Relaxed surfaces of MgAl2GeN4 (Pmn21)

Miller indices refer to the conventional cell with roughly a = 6.4 Å, b = 5.5 Å, c = 5.1 Å. A slab's termination, or an adsorbate's site, needn't be the most stable one. Unless it was free, the lattice is the bulk crystal's, which may come from another functional.

A (010) slab (8 Al, 4 Ge, 4 Mg and 16 N atoms), relaxed in r2SCAN:
32
Lattice="5.0778 0 0 0 6.3901 0 0 0 23.4942" pbc="T T F"
N 3.015 0 7.181
Mg 5.014 0 7.203
N 3.207 3.195 7.44
Ge 4.947 3.195 7.621
Al 2.563 1.517 8.048
Al 2.563 4.873 8.048
N 0.661 1.682 8.162
N 0.661 4.708 8.162
N 3.177 1.485 9.897
N 3.177 4.905 9.897
Al 5.053 1.578 9.972
Al 5.053 4.812 9.972
N 0.66 0 10.694
Ge 2.532 0 10.781
Mg 2.562 3.195 10.812
N 0.45 3.195 10.877
N 2.989 0 12.618
Mg 0.024 0 12.682
Ge 5.071 3.195 12.713
N 3.199 3.195 12.8
Al 2.514 1.617 13.522
Al 2.514 4.773 13.522
N 0.638 1.71 13.598
N 0.638 4.68 13.598
N 3.2 1.513 15.332
N 3.2 4.877 15.332
Al 0.024 1.678 15.446
Al 0.024 4.712 15.446
Ge 2.409 0 15.874
N 0.668 0 16.055
N 0.476 3.195 16.313
Mg 2.475 3.195 16.291

A (110) slab (12 Al, 6 Ge, 6 Mg and 24 N atoms), relaxed in r2SCAN:
48
Lattice="5.0778 0 0 0 8.395 0 0 0 26.055" pbc="T T F"
N 0.502 1.829 7.222
Mg 2.503 1.764 7.176
N 3.197 8.341 7.546
Al 4.952 0.212 7.715
N 0.654 4.751 8.303
Ge 0.019 3.038 8.5
Al 2.428 4.725 8.509
N 3.211 3.088 8.621
N 0.657 7.673 9.098
Ge 2.522 7.772 9.12
Al 5.064 5.976 9.528
N 3.181 6.056 9.475
N 0.643 2.506 10.209
Al 2.527 2.343 10.272
N 2.987 0.521 10.573
Mg 0.035 0.577 10.631
N 0.448 5.414 11.335
Mg 2.567 5.396 11.356
Al 5.072 3.568 11.607
N 3.18 3.449 11.663
Al 2.531 8.357 12.338
N 0.646 8.288 12.463
Ge 5.062 6.581 12.733
N 3.196 6.662 12.835
N 0.657 2.832 13.22
Ge 2.523 2.913 13.322
N 3.185 1.206 13.592
Al 5.069 1.137 13.717
Al 2.533 5.926 14.448
N 0.641 6.045 14.392
Mg 0.029 4.098 14.699
N 2.987 4.08 14.72
Mg 2.574 0.522 15.424
N 0.448 0.578 15.482
N 3.182 6.988 15.846
Al 5.066 7.151 15.783
Al 2.525 3.518 16.527
N 0.642 3.438 16.58
Ge 5.061 1.722 16.935
N 3.196 1.821 16.957
N 0.672 6.406 17.434
Al 4.967 4.769 17.546
Ge 2.558 6.456 17.555
N 3.193 4.743 17.752
Al 2.413 0.887 18.34
N 0.658 1.153 18.509
N 3.041 7.665 18.833
Mg 5.042 7.73 18.879

A (100) slab (8 Al, 4 Ge, 4 Mg and 16 N atoms), relaxed in r2SCAN with the first 16 atoms held:
32
Lattice="5.0778 0 0 0 5.4445 0 0 0 25.6214" pbc="T T F"
N 0.637 1.86 10.355
Al 2.523 1.821 10.479
Al 5.062 3.624 10.468
N 3.175 3.584 10.593
Mg 0.024 0.903 12.071
N 2.985 0.857 12.071
N 0.648 4.37 12.071
Ge 2.515 4.486 12.071
N 3.175 3.584 13.55
Al 2.523 1.821 13.663
Al 5.062 3.624 13.674
N 0.637 1.86 13.788
Ge 5.054 0.958 15.266
N 3.187 1.074 15.266
Mg 2.563 4.542 15.266
N 0.446 4.587 15.266
N 3.206 3.602 7.125
N 0.677 1.858 7.397
Al 2.468 2.04 7.481
Al 4.933 3.49 7.47
Ge 5.07 0.948 8.849
Mg 2.569 4.568 8.794
N 3.204 1.066 8.883
N 0.462 4.587 8.873
N 0.64 1.859 16.76
Al 2.524 1.818 16.896
Al 0.004 3.621 16.884
N 3.203 3.562 17.018
Ge 2.389 4.683 18.199
N 3.042 0.868 18.416
N 0.666 4.419 18.417
Mg 5.055 0.874 18.463

A (120) slab (20 Al, 10 Ge, 10 Mg and 40 N atoms), relaxed in r2SCAN:
80
Lattice="5.0778 0 0 0 13.8915 0 0 0 26.3312" pbc="T T F"
N 3.214 1.197 7.256
Ge 4.964 1.314 7.449
N 0.651 2.921 7.375
Al 2.437 2.808 7.555
N 3.19 6.632 7.757
Al 4.948 6.836 7.997
N 0.508 8.518 8.05
Mg 2.525 8.519 7.986
N 3.018 12.031 8.337
Mg 5.036 12.02 8.376
N 0.656 0.11 8.524
Al 2.566 13.764 8.526
N 3.168 3.828 8.856
Al 5.05 3.77 8.951
N 0.653 5.493 9.012
Ge 2.523 5.597 9.073
Ge 0.001 9.209 9.676
N 3.209 9.248 9.8
Al 2.553 11.029 9.8
N 0.658 10.916 9.942
N 3.167 0.645 10.204
Al 5.052 0.749 10.257
N 0.435 2.621 10.441
Mg 2.567 2.596 10.473
N 2.983 6.207 10.813
Mg 0.031 6.251 10.896
Al 2.533 8.065 11.094
N 0.649 8.191 11.113
N 3.184 11.805 11.439
Al 5.066 11.7 11.504
N 0.657 13.479 11.538
Ge 2.53 13.513 11.638
Ge 5.058 3.319 12.154
N 3.193 3.369 12.256
Al 2.528 5.136 12.321
N 0.641 5.028 12.419
N 3.184 8.641 12.782
Al 5.071 8.778 12.757
N 0.454 10.611 13.025
Mg 2.567 10.599 12.961
N 2.993 0.341 13.306
Mg 0.028 0.353 13.371
N 0.645 2.311 13.549
Al 2.532 2.174 13.574
N 3.18 5.924 13.913
Al 5.067 5.816 14.01
N 0.655 7.583 14.075
Ge 2.519 7.633 14.177
Ge 5.069 11.33 14.693
N 3.196 11.365 14.793
Al 2.528 13.144 14.827
N 0.645 13.039 14.892
N 3.188 2.761 15.218
Al 5.072 2.887 15.237
Mg 2.57 4.701 15.435
N 0.444 4.745 15.518
N 2.974 8.331 15.89
Mg 0.028 8.356 15.858
Al 2.513 10.203 16.074
N 0.628 10.307 16.127
N 3.197 0.036 16.39
N 0.671 1.704 16.531
Al 0.014 13.814 16.531
Ge 2.54 1.743 16.655
Ge 5.062 5.355 17.258
N 3.192 5.459 17.319
Al 2.511 7.183 17.38
N 0.629 7.124 17.475
N 3.195 10.842 17.807
Al 0.027 11.079 17.805
N 0.479 12.813 17.994
Mg 2.498 12.824 17.955
N 3.046 2.434 18.281
Mg 5.064 2.433 18.345
Al 2.409 4.116 18.334
N 0.651 4.32 18.575
Al 4.976 8.144 18.776
Ge 2.425 9.638 18.882
N 3.19 8.031 18.956
N 0.675 9.755 19.076

A (210) slab (16 Al, 8 Ge, 8 Mg and 32 N atoms), relaxed in r2SCAN:
64
Lattice="5.0778 0 0 0 12.6255 0 0 0 23.6741" pbc="T T F"
N 0.678 2.491 7.141
Mg 2.515 5.499 7.305
N 0.638 11.693 7.26
N 0.507 5.562 7.354
N 0.646 8.643 7.385
Al 2.376 2.363 7.513
Ge 2.336 11.8 7.538
Al 2.411 8.67 7.564
Mg 0.008 0.841 8.003
N 3.197 10.267 7.998
Al 0.041 3.924 8.062
Al 0 10.205 8.111
N 3.032 0.726 8.162
N 3.221 3.828 8.234
Ge 0.029 7.082 8.156
N 3.216 7.204 8.256
N 0.668 3.77 9.927
N 0.651 7.183 9.944
Ge 2.519 3.881 9.987
Al 2.523 7.044 10.046
N 0.437 10.256 10.02
N 0.64 0.737 10.091
Al 2.519 0.777 10.06
Mg 2.558 10.221 10.079
N 3.192 2.348 10.795
Al 0.005 2.322 10.895
N 3.01 5.433 10.906
Mg 0.044 5.462 10.89
Al 5.069 8.622 10.906
Ge 5.064 11.844 10.91
N 3.182 8.524 11.015
N 3.193 11.928 10.994
N 0.654 8.472 12.68
N 0.643 11.875 12.659
N 0.471 2.342 12.768
Mg 2.583 2.312 12.784
Al 2.544 5.452 12.779
Ge 2.525 8.556 12.764
Al 2.53 11.777 12.768
N 0.654 5.426 12.879
Al 5.062 0.73 13.628
N 3.179 7.037 13.583
Al 5.058 6.997 13.614
Mg 0.019 10.179 13.595
N 3.19 0.591 13.73
Ge 5.058 3.894 13.687
N 3.207 4.004 13.747
N 2.976 10.144 13.654
N 0.677 0.57 15.418
N 0.682 3.947 15.44
Ge 2.568 0.692 15.518
N 0.493 7.048 15.512
Al 2.58 3.85 15.613
Al 2.539 10.195 15.563
Mg 2.546 6.933 15.671
N 0.658 10.133 15.676
Ge 4.875 8.6 16.136
Al 4.95 11.73 16.11
Al 4.915 5.411 16.161
N 3.046 2.213 16.32
N 3.185 11.757 16.289
Mg 5.053 2.275 16.369
N 3.177 8.707 16.414
N 3.217 5.283 16.533

A (230) slab (28 Al, 14 Ge, 14 Mg and 56 N atoms), relaxed in r2SCAN:
112
Lattice="5.0778 0 0 0 22.0469 0 0 0 25.3823" pbc="T T F"
N 3.186 0.413 7.193
N 0.496 2.326 7.239
Mg 2.497 2.28 7.181
N 3.212 17.068 7.304
N 0.646 18.797 7.25
Al 4.939 0.656 7.414
Al 2.431 18.692 7.443
Ge 4.961 17.201 7.484
N 3.164 19.841 8.636
N 0.648 21.513 8.591
Ge 2.515 21.608 8.633
Ge 0.017 3.279 8.724
Mg 5.04 14.131 8.748
N 3.025 14.16 8.709
Al 2.567 15.892 8.719
N 0.658 16.134 8.688
Al 5.046 19.793 8.731
N 3.207 3.298 8.849
N 0.657 4.988 8.843
N 3.203 8.699 8.767
N 0.514 10.616 8.822
Mg 2.531 10.591 8.765
Al 2.433 4.943 9.035
Al 4.96 8.932 8.983
N 3.187 6.067 10.225
N 0.664 7.728 10.153
Ge 2.531 7.841 10.206
N 2.98 0.399 10.276
Al 2.522 2.26 10.327
N 0.638 2.42 10.299
Al 5.069 5.989 10.269
Al 2.557 13.313 10.27
N 3.168 16.855 10.303
Al 5.051 16.949 10.337
N 0.435 18.837 10.342
Mg 0.029 0.459 10.356
Ge 0.009 11.491 10.359
N 0.664 13.227 10.424
Mg 2.563 18.807 10.379
N 3.216 11.553 10.461
N 0.665 15.948 11.735
N 3.191 14.28 11.813
Ge 2.536 15.988 11.844
N 3.176 3.076 11.907
Al 5.072 3.216 11.87
N 0.448 5.067 11.942
Mg 2.572 5.072 11.944
Mg 0.038 8.709 11.926
N 2.995 8.656 11.852
Al 2.543 10.532 11.899
N 0.659 10.664 11.902
Al 5.073 14.164 11.898
Al 2.526 21.554 11.903
Ge 5.055 19.724 11.958
N 0.639 21.457 12.01
N 3.19 19.793 12.064
N 0.651 2.165 13.319
N 3.178 0.501 13.372
Ge 2.516 2.234 13.424
Mg 0.033 16.885 13.438
N 2.987 16.891 13.44
Al 5.065 0.403 13.479
Ge 5.075 5.97 13.539
Al 2.534 7.793 13.484
N 3.198 11.294 13.48
Al 0.004 11.426 13.484
Mg 2.577 13.248 13.456
N 0.456 13.302 13.53
Al 2.534 18.741 13.512
N 0.638 18.882 13.475
N 3.204 6.01 13.648
N 0.652 7.677 13.57
N 0.677 10.405 14.921
N 2.974 3.121 15.04
Mg 0.024 3.151 15.003
Al 2.512 5.009 15.046
N 3.203 8.73 14.958
Ge 2.548 10.467 15.023
Mg 2.568 21.499 15.026
N 0.63 5.102 15.079
Al 0.018 8.645 15.112
Al 2.53 15.969 15.113
N 3.177 19.538 15.083
Al 5.061 19.698 15.055
N 0.441 21.559 15.106
Ge 5.07 14.117 15.176
N 3.203 14.23 15.23
N 0.648 15.891 15.157
Al 4.972 17.015 16.347
Al 2.422 13.026 16.4
N 3.196 16.97 16.539
N 0.668 18.66 16.533
Mg 2.502 7.827 16.634
N 3.053 11.342 16.56
Mg 5.07 11.367 16.618
N 0.664 13.258 16.615
Ge 5.054 0.35 16.749
N 0.625 2.117 16.746
Al 2.507 2.164 16.652
N 3.197 5.824 16.694
Al 0.029 6.065 16.663
N 0.486 7.798 16.673
Ge 2.556 18.678 16.658
N 3.187 0.445 16.791
Al 4.97 3.266 17.939
Ge 2.422 4.757 17.898
Al 2.4 21.302 17.968
N 3.185 3.161 18.132
N 0.673 4.889 18.079
N 3.035 19.632 18.144
Mg 5.036 19.678 18.202
N 0.647 21.545 18.189
